Relaxed point defects in RbTbMo2O8 (C2/c)

Each is one defect in a periodic cell, named by the atoms that it adds and removes. Nearby atoms may have rearranged, and its site needn't be the most stable one. Unless it was free, the lattice is the bulk crystal's, which may come from another functional.

Tb in place of one O atom (Mo16O63Rb8Tb9, charge +2, atomic moments summing to 0.9 μB), loosely relaxed in r2SCAN:
96
Lattice="-10.646 0 0.0205 -0.5362 0 -11.6889 5.0549 -10.3612 -5.8547" pbc="T T T"
Rb 3.107 -8.875 -16.097
O 0.163 -8.761 -15.369
O -2.951 -9.25 -14.747
O 1.786 -6.383 -14.446
O -5.711 -9.532 -14.174
O -1.51 -6.833 -13.81
O -2.897 -4.362 -13.494
O 2.336 -9.575 -13.444
Mo -2.495 -10.35 -13.199
Tb 0.68 -8.022 -13.134
Rb -4.606 -7.201 -13.101
Mo -1.398 -5.186 -13.055
Tb -4.562 -2.785 -13.114
Mo 3.893 -10.346 -13.05
Mo -7.889 -5.157 -13.04
O -6.221 -4.594 -12.933
O -0.931 -9.605 -12.833
O -2.362 -1.652 -12.462
O -7.721 -6.775 -12.287
O -3.54 -9.552 -12.059
O -8.868 -4.223 -11.953
O -0.043 -6.271 -11.841
O -5.509 -1.152 -11.846
O -6.296 -9.214 -11.494
O -0.944 -4.073 -11.537
O -2.85 -5.971 -11.365
O -8.248 -0.798 -11.257
O -4.051 -3.557 -10.952
O 1.199 -8.738 -10.943
O -5.481 -5.953 -10.538
O -0.21 -0.772 -10.516
Mo -4.999 -10.319 -10.287
Mo 0.346 -5.179 -10.271
Mo -5.063 -0.039 -10.304
Rb -1.803 -8.358 -10.216
Mo -3.909 -5.216 -10.187
Rb -7.089 -3.15 -10.154
Tb -1.828 -2.395 -10.248
Tb -7.102 -7.561 -10.146
Mo -9.292 -0.015 -10.117
O 1.886 -5.928 -9.865
O -3.495 -0.812 -9.944
O -4.909 -8.677 -9.498
O 0.429 -3.543 -9.506
O -0.742 -5.973 -9.113
O -6.103 -0.798 -9.142
O 2.633 -9.243 -8.956
O -2.604 -4.101 -9.004
O -3.469 -6.335 -8.675
O -8.841 -1.104 -8.566
O -0.125 -9.613 -8.37
O -5.365 -4.376 -8.322
O -6.568 -6.791 -7.957
O -1.283 -1.609 -8.004
O -2.734 -9.577 -7.594
O -7.972 -4.33 -7.596
Mo -2.043 -5.239 -7.522
Tb -4.347 -7.959 -7.294
Rb 1.001 -7.217 -7.278
Tb 1.006 -2.772 -7.29
Rb -4.321 -1.936 -7.345
Mo -6.453 -5.138 -7.216
O -6.019 -9.561 -6.984
O -0.562 -4.395 -7.008
O -2.098 -6.804 -6.612
O -7.441 -1.636 -6.563
O -3.21 -4.346 -6.434
O 1.988 -9.631 -6.312
O 0.134 -1.088 -5.992
O -5.104 -6.257 -5.94
O -0.739 -9.279 -5.671
O -6.008 -4.092 -5.569
O 2.637 -5.974 -5.469
O -2.623 -0.778 -5.449
O -3.841 -8.723 -5.054
O 1.525 -3.47 -4.998
Mo -4.08 -4.746 -4.758
O 0.021 -6.066 -4.676
O -5.243 -0.803 -4.696
Tb -1.566 -7.626 -4.373
Rb -1.372 -3.051 -4.406
Tb -6.897 -2.328 -4.352
Mo -3.702 -0.011 -4.315
Mo 1.42 -5.088 -4.205
Tb -6.416 -6.001 -4.134
O -8.506 -0.729 -4.041
O -3.239 -6.051 -3.928
O -4.484 -3.424 -3.626
O -0.472 -0.734 -3.312
O -7.458 -4.228 -3.121
O -3.229 -1.127 -2.768
O 0.286 -4.47 -2.556
O -6.407 -1.664 -2.149
Mo -1.958 -0.006 -1.577
Rb -9.449 -1.935 -1.433
Mo -6.249 -0.016 -1.382

Tb in place of one O atom (Mo16O63Rb8Tb9, charge +4, atomic moments summing to 0.9 μB), loosely relaxed in r2SCAN:
96
Lattice="-10.646 0 0.0205 -0.5362 0 -11.6889 5.0549 -10.3612 -5.8547" pbc="T T T"
Rb 3.147 -8.628 -16.13
Tb -1.95 -7.764 -16.059
O 0.135 -8.753 -15.399
O -2.933 -9.269 -14.742
O 1.783 -6.377 -14.365
O -5.712 -9.48 -14.174
O -1.482 -6.912 -13.712
O 2.333 -9.509 -13.457
O -2.903 -4.41 -13.473
O -6.485 -5.004 -13.26
Rb -4.53 -7.19 -13.174
Tb -4.549 -2.791 -13.156
Mo 3.885 -10.272 -13.053
Tb 0.556 -8.137 -13.116
Mo -1.404 -5.216 -13.037
Mo -8.159 -5.457 -12.852
O -0.946 -9.753 -12.812
O -2.337 -1.671 -12.469
O -3.554 -9.535 -12.075
O 2.774 -6.931 -12.011
O 0.115 -6.222 -11.916
O -5.465 -1.187 -11.872
O -8.88 -4.24 -11.819
O -0.994 -4.118 -11.56
O -6.282 -9.136 -11.474
O -2.869 -5.984 -11.323
O -8.228 -0.811 -11.317
O -4.086 -3.553 -11.009
O 0.965 -8.819 -10.927
O -5.542 -5.884 -10.569
O -0.201 -0.716 -10.563
Mo -5.032 -10.265 -10.288
Mo 0.418 -5.149 -10.285
Tb -1.805 -2.362 -10.267
Mo -4.997 -0.066 -10.349
Rb -1.844 -8.365 -10.212
Mo -3.953 -5.187 -10.199
Rb -7.073 -3.085 -10.232
Mo -9.264 -0.02 -10.175
Tb -6.996 -7.555 -9.957
O -3.432 -0.781 -9.937
O 1.877 -6 -9.753
O 0.362 -3.513 -9.545
O -4.914 -8.632 -9.444
O -6.054 -0.807 -9.204
O -0.771 -5.997 -9.116
O -2.642 -4.067 -9.015
O 2.597 -9.255 -8.948
O -3.615 -6.268 -8.635
O -8.838 -1.102 -8.635
O -0.111 -9.664 -8.425
O -5.491 -4.236 -8.353
O -1.261 -1.549 -8.012
O -6.47 -6.687 -7.66
Mo -1.913 -5.336 -7.735
O -8.16 -4.323 -7.688
O -2.704 -9.609 -7.636
Tb 0.855 -2.675 -7.374
Rb -4.281 -1.903 -7.361
Mo -7.604 -0.015 -7.357
Tb -4.286 -7.992 -7.263
Rb 1.048 -7.238 -7.249
Mo -6.601 -4.931 -7.234
O -6.02 -9.534 -6.992
O -0.605 -4.367 -7.044
O -2.205 -6.751 -6.603
O -7.585 -1.681 -6.584
O -3.108 -4.195 -6.381
O 2.018 -9.651 -6.289
O 0.106 -1.021 -5.978
O -0.67 -9.31 -5.76
O -6.105 -4.079 -5.65
O -2.596 -0.692 -5.454
O -4.854 -6.395 -5.35
O 2.658 -5.863 -5.236
O 1.231 -3.508 -5.179
O -3.696 -8.714 -5.081
Mo -3.699 -5.064 -4.975
O 0.076 -6.052 -4.726
O -5.172 -1.012 -4.683
Tb -7.008 -2.209 -4.417
Mo 1.369 -4.987 -4.26
Rb -1.425 -2.931 -4.332
Mo -3.728 -0.027 -4.31
O -2.437 -5.775 -4.053
O -8.527 -0.667 -4.044
Tb -6.333 -5.486 -3.828
O -4.451 -4.057 -3.687
O -0.471 -0.684 -3.293
O -7.779 -4.008 -3.196
O -3.211 -1.189 -2.76
O 0.28 -4.514 -2.591
O -6.312 -1.732 -2.187
Mo -1.939 -0.023 -1.566
Rb -9.421 -1.993 -1.463
Mo -6.22 -0.064 -1.422

Tb in place of one Rb atom (Mo16O64Rb7Tb9, charge +2), loosely relaxed in r2SCAN:
96
Lattice="-10.646 0 0.0205 -0.5362 0 -11.6889 5.0549 -10.3612 -5.8547" pbc="T T T"
Mo 0.061 -10.342 -16.109
Mo -4.261 -10.356 -15.993
O 0.152 -8.697 -15.326
O -2.973 -9.211 -14.816
O -6.02 -9.334 -14.469
O 1.589 -6.333 -14.44
O -1.508 -6.792 -13.862
O -2.919 -4.344 -13.48
O 2.219 -9.692 -13.368
Mo -2.489 -10.339 -13.252
Mo 3.852 -10.268 -13.166
Rb -4.584 -7.17 -13.151
Mo -7.798 -5.185 -13.188
Tb 0.695 -7.974 -13.114
Mo -1.379 -5.138 -13.089
Tb -4.599 -2.8 -13.125
O -6.199 -4.497 -12.891
O -0.955 -9.567 -12.843
O 2.934 -6.835 -12.439
O -2.292 -1.507 -12.392
O -3.556 -9.577 -12.114
O -8.815 -4.341 -12.073
O -0.118 -6.264 -11.85
O -5.37 -1.065 -11.844
O -6.287 -9.219 -11.602
O -0.945 -4.034 -11.53
O -2.882 -5.933 -11.314
O -8.21 -0.712 -11.256
O -4.052 -3.506 -10.952
O 1.254 -8.741 -10.9
O -5.496 -5.938 -10.561
O -0.195 -0.781 -10.581
Rb -1.785 -8.352 -10.274
Tb -7.156 -7.55 -10.252
Mo 0.309 -5.164 -10.29
Mo -3.951 -5.164 -10.186
Rb -7.136 -3.14 -10.217
Tb -1.827 -2.371 -10.22
O 1.858 -5.94 -9.933
O -3.458 -0.76 -9.869
O -4.821 -8.721 -9.603
O 0.439 -3.519 -9.502
O -6.091 -0.765 -9.153
O -0.758 -5.935 -9.15
O 2.666 -9.2 -8.873
O -2.682 -4.037 -8.91
O -3.472 -6.272 -8.649
O -8.952 -1.043 -8.572
O -0.06 -9.572 -8.378
O -5.426 -4.384 -8.394
O -6.627 -6.812 -8.094
O -1.253 -1.559 -8.062
O -2.664 -9.647 -7.636
O -8.039 -4.447 -7.592
Tb -4.173 -8.005 -7.47
Mo -2.223 -5.169 -7.393
Mo 3.155 -10.248 -7.332
Rb 0.964 -7.171 -7.35
Mo -6.479 -5.203 -7.287
Tb 0.967 -2.795 -7.32
Rb -4.332 -1.997 -7.277
O -0.707 -4.36 -6.972
O -5.923 -9.41 -6.915
O -2.082 -6.833 -6.64
O -7.424 -1.639 -6.645
O -3.347 -4.474 -6.222
O -5.236 -6.49 -6.062
O 0.095 -1.087 -6.057
O 2.315 -9.353 -6.05
O -0.653 -9.226 -5.691
O -6.001 -4.174 -5.682
O 2.802 -6.272 -5.39
O -2.603 -0.805 -5.347
O -4.073 -8.683 -5.071
O -8.982 -3.675 -5.132
Tb -6.334 -8.105 -4.85
O 0.157 -5.957 -4.714
O -5.21 -0.839 -4.644
Mo -4.656 -5.228 -4.528
Mo -10.055 -0.02 -4.488
Tb -1.448 -7.552 -4.362
Rb -1.505 -3.181 -4.38
Tb -6.871 -2.422 -4.41
Mo 1.742 -5.298 -4.331
Mo -3.681 -0.02 -4.251
O -3.106 -5.966 -4.131
O -8.528 -0.846 -4.115
O -4.62 -3.678 -3.633
O -5.721 -6.277 -3.54
O -0.462 -0.715 -3.304
O -7.629 -4.153 -3.112
O -3.184 -1.057 -2.649
O 0.241 -4.39 -2.537
O -6.255 -1.666 -2.135
Rb -9.372 -1.979 -1.46
Mo -6.146 -0.006 -1.376

Tb in place of one Rb atom (Mo16O64Rb7Tb9, charge +1, atomic moments summing to 0.9 μB), loosely relaxed in r2SCAN:
96
Lattice="-10.646 0 0.0205 -0.5362 0 -11.6889 5.0549 -10.3612 -5.8547" pbc="T T T"
Mo 0.13 -10.308 -16.141
Mo -4.264 -10.338 -15.99
O 0.187 -8.672 -15.332
O -6.288 -6.266 -15.21
O -2.969 -9.204 -14.8
O -5.989 -9.375 -14.435
O 1.581 -6.321 -14.433
O -1.516 -6.792 -13.864
O -2.924 -4.356 -13.484
O 2.228 -9.693 -13.391
Mo -2.484 -10.338 -13.253
Mo 3.852 -10.292 -13.153
Rb -4.599 -7.183 -13.156
Mo -7.793 -5.186 -13.19
Tb 0.715 -7.982 -13.112
Mo -1.384 -5.142 -13.09
Tb -4.59 -2.779 -13.136
O -0.949 -9.56 -12.85
O -6.197 -4.494 -12.894
O 2.943 -6.837 -12.443
O -2.322 -1.575 -12.412
O -3.549 -9.586 -12.103
O -8.809 -4.346 -12.067
O -0.116 -6.272 -11.853
O -5.349 -1.041 -11.858
O -6.285 -9.235 -11.595
O -0.942 -4.045 -11.531
O -2.881 -5.944 -11.321
O -8.207 -0.695 -11.25
O -4.063 -3.52 -10.953
O 1.278 -8.74 -10.91
O -5.496 -5.952 -10.562
O -0.192 -0.779 -10.579
Rb -1.78 -8.353 -10.272
Mo 0.316 -5.174 -10.291
Tb -7.171 -7.583 -10.238
Mo -3.953 -5.175 -10.189
Rb -7.123 -3.109 -10.226
Tb -1.824 -2.373 -10.236
O 1.864 -5.947 -9.934
O -3.444 -0.799 -9.838
O -4.836 -8.715 -9.601
O 0.449 -3.527 -9.51
O -6.063 -0.713 -9.198
O -0.745 -5.949 -9.147
O 2.671 -9.229 -8.885
O -2.674 -4.044 -8.923
O -3.474 -6.273 -8.646
O -8.937 -1.043 -8.569
O -0.072 -9.564 -8.394
O -5.427 -4.373 -8.405
O -6.645 -6.789 -8.101
O -1.232 -1.588 -8.053
O -2.662 -9.632 -7.629
O -8.045 -4.428 -7.599
Mo 3.209 -10.303 -7.358
Tb -4.194 -8.01 -7.443
Mo -2.222 -5.166 -7.393
Rb 0.995 -7.221 -7.334
Mo -6.484 -5.187 -7.294
Tb 0.961 -2.789 -7.322
Rb -4.349 -1.99 -7.299
Mo -1.085 -10.351 -7.23
O -0.703 -4.361 -6.975
O -5.914 -9.283 -6.841
O -2.084 -6.823 -6.627
O -7.41 -1.638 -6.649
O -3.341 -4.458 -6.235
O -5.253 -6.461 -6.062
O 0.097 -1.104 -6.028
O 2.401 -9.353 -5.932
O -0.648 -9.202 -5.702
O -6.016 -4.16 -5.69
O 2.784 -6.248 -5.388
O -2.608 -0.821 -5.393
O -8.997 -3.665 -5.126
O -4.047 -8.671 -5.043
Tb -6.443 -8.172 -4.929
O 0.142 -5.952 -4.708
O -5.229 -0.818 -4.686
Mo -4.693 -5.247 -4.517
Mo -10.058 -0.022 -4.467
Tb -1.46 -7.552 -4.365
Rb -1.525 -3.175 -4.376
Tb -6.846 -2.416 -4.399
Mo 1.724 -5.284 -4.323
Mo -3.674 -0.043 -4.262
O -3.127 -5.963 -4.125
O -8.531 -0.847 -4.095
O -4.662 -3.672 -3.646
O -0.47 -0.707 -3.268
O -7.639 -4.141 -3.106
O -3.257 -1.103 -2.72
O 0.235 -4.387 -2.54
O -6.265 -1.659 -2.126
Rb -9.364 -1.978 -1.447

Tb in place of one Mo atom (Mo15O64Rb8Tb9, charge -3), loosely relaxed in r2SCAN:
96
Lattice="-10.646 0 0.0205 -0.5362 0 -11.6889 5.0549 -10.3612 -5.8547" pbc="T T T"
Rb 3.245 -8.339 -16.051
Mo -4.225 -10.343 -15.99
O 0.255 -8.766 -15.343
O -2.93 -9.247 -14.774
O -6.534 -6.119 -14.575
O 1.443 -6.298 -14.443
O -5.68 -9.581 -14.203
O -1.453 -6.847 -13.795
O 2.355 -9.609 -13.45
O -2.983 -4.402 -13.412
Mo -7.645 -5.295 -13.272
Mo -2.458 -10.354 -13.228
Tb -4.678 -2.803 -13.197
Tb 0.74 -7.941 -13.126
Rb -4.512 -7.216 -13.141
Mo -1.423 -5.169 -13.067
O -0.901 -9.588 -12.851
O -6.262 -4.34 -12.659
O 2.869 -6.904 -12.374
O -2.303 -1.618 -12.435
O -3.51 -9.578 -12.07
O -8.859 -4.514 -12.114
O -0.152 -6.303 -11.823
O -5.435 -1.098 -11.848
O -6.276 -9.289 -11.512
O -0.942 -4.04 -11.549
O -2.848 -5.96 -11.288
O -8.206 -0.753 -11.27
O 1.276 -8.712 -10.903
O -4.046 -3.544 -10.921
O -5.452 -6.008 -10.583
O -0.174 -0.787 -10.528
Mo 0.412 -5.155 -10.364
Rb -7.17 -3.183 -10.262
Mo -4.983 -0.022 -10.285
Rb -1.783 -8.334 -10.22
Tb -7.137 -7.567 -10.239
Mo -3.938 -5.187 -10.16
Tb -1.789 -2.4 -10.235
O 1.928 -5.942 -9.925
O -3.432 -0.814 -9.919
O 0.488 -3.504 -9.563
O -4.85 -8.757 -9.538
O -0.664 -5.931 -9.205
O -6.051 -0.808 -9.149
O -2.61 -4.073 -8.96
O 2.693 -9.249 -8.937
O -3.447 -6.31 -8.63
O -8.814 -1.111 -8.582
O -5.376 -4.395 -8.47
O -0.073 -9.534 -8.346
O -6.654 -6.796 -8.163
O -1.279 -1.647 -8.01
O -8.043 -4.454 -7.665
O -2.698 -9.506 -7.588
Mo 3.134 -10.347 -7.377
Tb -4.388 -7.952 -7.354
Mo -2.129 -5.194 -7.42
Rb 1.048 -7.133 -7.319
Mo -6.427 -5.162 -7.277
Tb 1.065 -2.836 -7.306
Rb -4.338 -2.038 -7.297
Mo -1.155 -10.288 -7.197
Mo -1.144 -0.007 -7.227
O -5.954 -9.58 -7.004
O -0.583 -4.402 -7.03
O -1.998 -6.83 -6.656
O -7.399 -1.629 -6.604
O -3.195 -4.407 -6.304
O 2.085 -9.553 -6.233
O -5.303 -6.372 -6.18
O 0.159 -1.143 -6.019
O -6.094 -3.952 -5.865
O -0.663 -9.242 -5.645
O 2.754 -5.961 -5.411
O -2.635 -0.813 -5.431
O -3.872 -8.729 -5.089
O 1.522 -3.534 -5.097
O 0.13 -5.943 -4.732
O -5.258 -0.671 -4.679
Tb -4.72 -5.201 -4.4
Rb -1.572 -3.231 -4.383
Mo -10.023 -0.051 -4.443
Tb -1.519 -7.469 -4.328
Mo 1.672 -5.177 -4.292
Tb -6.754 -2.428 -4.318
Mo -3.674 -0.004 -4.283
O -8.467 -0.785 -4.054
O -2.881 -6.021 -3.916
O -4.806 -3.217 -3.522
O -0.434 -0.833 -3.318
O -7.717 -4.069 -3.063
O -3.199 -1.079 -2.732
O 0.132 -4.362 -2.533
O -6.424 -1.561 -2.069
Rb -9.325 -2.073 -1.436

Tb in place of one Mo atom (Mo15O64Rb8Tb9, charge -2, atomic moments summing to 0.8 μB), loosely relaxed in r2SCAN:
96
Lattice="-10.646 0 0.0205 -0.5362 0 -11.6889 5.0549 -10.3612 -5.8547" pbc="T T T"
Rb 3.251 -8.334 -16.056
Mo -4.223 -10.33 -15.988
O 0.23 -8.767 -15.356
O -2.905 -9.245 -14.777
O -6.521 -6.087 -14.601
O 1.455 -6.303 -14.452
O -5.675 -9.581 -14.202
O -1.476 -6.852 -13.824
O 2.358 -9.614 -13.457
O -3.031 -4.466 -13.484
Mo -7.642 -5.288 -13.269
Mo -2.452 -10.354 -13.228
Tb -4.652 -2.801 -13.171
Tb 0.76 -7.952 -13.124
Rb -4.554 -7.241 -13.1
Mo -1.441 -5.178 -13.075
O -0.894 -9.59 -12.859
O -6.254 -4.33 -12.67
O 2.905 -6.9 -12.381
O -2.321 -1.637 -12.443
O -3.505 -9.578 -12.074
O -8.863 -4.519 -12.128
O -0.168 -6.311 -11.843
O -5.442 -1.112 -11.849
O -0.971 -4.056 -11.571
O -6.273 -9.283 -11.515
O -2.857 -5.963 -11.286
O -8.207 -0.732 -11.276
O 1.268 -8.712 -10.905
O -4.034 -3.547 -10.913
O -5.45 -6 -10.559
O -0.172 -0.771 -10.534
Mo 0.399 -5.169 -10.371
Rb -7.176 -3.184 -10.266
Mo -4.966 -0.048 -10.3
Rb -1.787 -8.336 -10.223
Tb -7.132 -7.568 -10.231
Tb -1.778 -2.404 -10.231
Mo -3.931 -5.188 -10.145
O 1.916 -5.951 -9.931
O -3.416 -0.816 -9.914
O 0.476 -3.513 -9.584
O -4.865 -8.74 -9.536
O -0.671 -5.935 -9.207
O -6.039 -0.818 -9.162
O 2.688 -9.251 -8.932
O -2.611 -4.073 -8.933
O -3.44 -6.305 -8.604
O -8.81 -1.102 -8.592
O -0.08 -9.551 -8.358
O -5.382 -4.393 -8.448
O -6.639 -6.804 -8.135
O -1.261 -1.652 -8.011
O -8.044 -4.447 -7.662
O -2.696 -9.491 -7.591
Mo 3.131 -10.355 -7.38
Mo -2.147 -5.188 -7.385
Tb -4.403 -7.95 -7.34
Rb 1.05 -7.146 -7.337
Mo -6.437 -5.161 -7.268
Tb 1.055 -2.827 -7.318
Rb -4.342 -2.031 -7.291
Mo -1.169 -10.303 -7.216
Mo -1.14 -0.011 -7.228
O -5.956 -9.593 -6.996
O -0.595 -4.404 -7.024
O -2.016 -6.815 -6.58
O -7.405 -1.633 -6.611
O -3.199 -4.39 -6.254
O 2.083 -9.566 -6.231
O -5.29 -6.35 -6.151
O 0.159 -1.139 -6.013
O -6.111 -3.951 -5.836
O -0.638 -9.254 -5.666
O 2.75 -5.962 -5.425
O -2.635 -0.802 -5.435
O -3.847 -8.691 -5.061
O 1.532 -3.53 -5.1
O 0.132 -5.942 -4.731
O -5.259 -0.686 -4.685
Tb -4.758 -5.128 -4.408
Rb -1.522 -3.167 -4.403
Mo -10.032 -0.033 -4.44
Tb -1.355 -7.591 -4.335
Mo 1.682 -5.176 -4.297
Tb -6.814 -2.397 -4.338
Mo -3.681 -0.004 -4.287
O -8.473 -0.762 -4.052
O -2.828 -6.031 -3.895
O -4.816 -3.194 -3.527
O -0.436 -0.819 -3.312
O -7.719 -4.067 -3.072
O -3.205 -1.088 -2.738
O 0.114 -4.375 -2.537
O -6.448 -1.566 -2.081
Rb -9.338 -2.074 -1.429

Mo in place of one O atom (Mo17O63Rb8Tb8, charge +2, atomic moments summing to 1.7 μB), loosely relaxed in r2SCAN:
96
Lattice="-10.646 0 0.0205 -0.5362 0 -11.6889 5.0549 -10.3612 -5.8547" pbc="T T T"
Rb 3.213 -8.682 -16.096
O 0.191 -8.75 -15.359
O -2.92 -9.249 -14.768
O 1.905 -6.36 -14.55
O -5.675 -9.579 -14.172
O -1.479 -6.845 -13.817
O 2.358 -9.598 -13.455
O -2.887 -4.398 -13.474
Mo -2.467 -10.33 -13.214
Tb 0.738 -8.016 -13.162
Rb -4.642 -7.187 -13.177
Mo -7.762 -5.184 -13.07
Mo -1.373 -5.201 -13.069
Tb -4.536 -2.776 -13.085
O -0.902 -9.581 -12.84
O -6.161 -4.499 -12.82
O -2.353 -1.665 -12.451
O -7.679 -6.813 -12.321
O -3.523 -9.539 -12.083
O -8.832 -4.308 -12.014
O -0.059 -6.295 -11.846
O -5.47 -1.139 -11.844
O -6.287 -9.229 -11.499
O -0.946 -4.089 -11.534
O -2.873 -5.996 -11.334
O -8.21 -0.79 -11.277
O 1.255 -8.735 -10.949
O -4.032 -3.559 -10.929
O -5.495 -5.937 -10.507
O -0.173 -0.783 -10.524
Mo -5.012 -10.322 -10.282
Mo 0.326 -5.197 -10.275
Mo -5.005 -0.031 -10.302
Rb -1.801 -8.362 -10.221
Tb -7.115 -7.577 -10.171
Mo -3.918 -5.219 -10.177
Rb -7.097 -3.144 -10.177
Tb -1.799 -2.387 -10.235
Mo -9.26 -0.011 -10.136
O 1.865 -5.957 -9.882
O -3.445 -0.8 -9.93
O -4.925 -8.687 -9.481
O 0.427 -3.55 -9.517
O -6.056 -0.793 -9.151
O -0.767 -5.961 -9.119
O 2.656 -9.252 -8.944
O -2.645 -4.09 -8.948
O -3.499 -6.32 -8.619
O -8.804 -1.107 -8.583
O -0.111 -9.607 -8.376
O -5.426 -4.375 -8.27
O -6.567 -6.82 -7.98
O -1.248 -1.646 -8
O -8.055 -4.378 -7.65
O -2.718 -9.555 -7.594
Mo -2.142 -5.219 -7.459
Tb -4.366 -7.981 -7.256
Rb 0.939 -7.251 -7.314
Tb 0.975 -2.744 -7.337
Rb -4.317 -1.954 -7.33
Mo -1.177 -10.359 -7.229
Mo -6.547 -5.179 -7.237
Mo -1.142 -0.002 -7.206
O -5.984 -9.591 -6.987
O -0.665 -4.383 -6.994
O -2.102 -6.812 -6.606
O -7.412 -1.619 -6.575
O 2.038 -9.618 -6.284
O -3.347 -4.424 -6.327
O 0.148 -1.096 -5.989
O -5.352 -6.299 -5.772
O -0.687 -9.269 -5.682
O 2.547 -6.029 -5.572
O -6.147 -4.064 -5.575
O -2.606 -0.793 -5.442
O -3.813 -8.73 -5.077
O 1.508 -3.443 -5.066
O 0.063 -6.055 -4.686
O -5.22 -0.783 -4.7
Mo -4.235 -4.9 -4.644
Tb -1.471 -7.616 -4.37
Rb -1.445 -3.103 -4.4
Tb -6.899 -2.222 -4.357
Mo -6.726 -5.549 -4.251
Mo -3.668 -0.007 -4.31
Mo 1.472 -5.019 -4.239
O -8.499 -0.698 -4.036
O -3.132 -6.053 -3.939
O -4.461 -3.474 -3.617
O -0.463 -0.771 -3.313
O -7.53 -4.075 -3.042
O -3.212 -1.128 -2.762
O 0.293 -4.473 -2.565
O -6.375 -1.64 -2.149
Mo -1.937 -0.014 -1.556
Rb -9.41 -1.973 -1.425

Mo in place of one O atom (Mo17O63Rb8Tb8, charge +4), loosely relaxed in r2SCAN:
96
Lattice="-10.646 0 0.0205 -0.5362 0 -11.6889 5.0549 -10.3612 -5.8547" pbc="T T T"
Rb 3.269 -8.404 -16.111
Mo -4.173 -10.33 -15.969
O 0.167 -8.743 -15.368
O -6.346 -5.994 -14.931
O -2.865 -9.199 -14.745
O -5.645 -9.593 -14.206
O 1.295 -6.258 -14.237
O -3.108 -4.491 -13.66
O 2.389 -9.702 -13.543
Mo -7.477 -5.285 -13.38
Tb 0.787 -8.289 -13.222
Rb -4.59 -7.333 -13.174
O -1.21 -6.571 -13.188
Mo 0.113 -5.142 -13.072
O -0.884 -9.652 -12.823
O -6.154 -4.38 -12.741
O -7.498 -6.86 -12.541
O -2.41 -1.642 -12.456
Mo -2.265 -5.071 -12.285
O -8.846 -4.527 -12.24
O -3.498 -9.597 -12.067
O -5.437 -1.162 -11.828
O -0.894 -3.855 -11.643
O -6.266 -9.247 -11.538
O -3.64 -3.857 -11.153
O -8.163 -0.754 -11.235
O -3.042 -6.276 -11.085
O 1.271 -8.676 -10.985
O -5.603 -5.837 -10.472
O -0.143 -0.708 -10.54
Mo 0.459 -5.071 -10.293
Mo -4.991 -0.047 -10.3
Mo 1.396 -10.345 -10.182
Rb -1.773 -8.481 -10.182
Tb -7.126 -7.617 -10.202
Rb -7.183 -3.15 -10.249
Tb -1.742 -2.286 -10.163
O 1.955 -5.946 -9.961
Mo -4.099 -5.204 -9.873
O -3.442 -0.822 -9.915
O 0.522 -3.405 -9.555
O -4.88 -8.701 -9.515
O -0.759 -5.913 -9.401
O -6.038 -0.817 -9.159
O 2.652 -9.231 -8.943
O -2.732 -4.042 -8.841
O -3.509 -6.349 -8.566
O -8.776 -1.081 -8.581
O -0.065 -9.599 -8.357
O -5.363 -4.401 -8.408
O -6.573 -6.811 -7.98
O -1.168 -1.683 -7.999
O -2.68 -9.616 -7.612
O -8.003 -4.431 -7.6
Mo 3.112 -10.351 -7.393
Rb 0.971 -7.184 -7.361
Mo -7.514 -0.019 -7.356
Tb -4.35 -8.072 -7.264
Mo -2.171 -5.153 -7.33
Tb 1.003 -2.747 -7.338
Rb -4.328 -2.023 -7.264
Mo -6.474 -5.18 -7.213
Mo -1.083 -0.022 -7.223
O -5.975 -9.605 -6.969
O -0.614 -4.425 -7.018
O -2.02 -6.82 -6.629
O -7.404 -1.668 -6.586
O 2.055 -9.575 -6.257
O -3.239 -4.435 -6.159
O -5.183 -6.319 -5.976
O 0.164 -1.113 -6
O -0.66 -9.273 -5.696
O -5.998 -4.092 -5.687
O -2.605 -0.754 -5.462
O 2.685 -5.991 -5.422
O 1.514 -3.546 -5.182
O -3.72 -8.684 -5.084
O -5.206 -0.766 -4.692
O 0.067 -5.919 -4.594
Tb -1.52 -7.618 -4.477
Mo -4.701 -5.221 -4.47
Mo 1.626 -5.111 -4.366
Rb -1.543 -3.12 -4.401
Tb -6.828 -2.349 -4.386
Mo -10.029 -0.001 -4.432
O -3.192 -6.013 -4.061
O -8.488 -0.79 -4.046
O -4.621 -3.589 -3.687
O -0.461 -0.757 -3.328
O -7.63 -4.181 -3.153
O -3.201 -1.103 -2.804
O 0.295 -3.966 -2.615
O -6.266 -1.674 -2.166
Tb -4.056 -2.687 -1.536
Rb -9.329 -1.763 -1.408
Mo -6.182 -0.013 -1.377
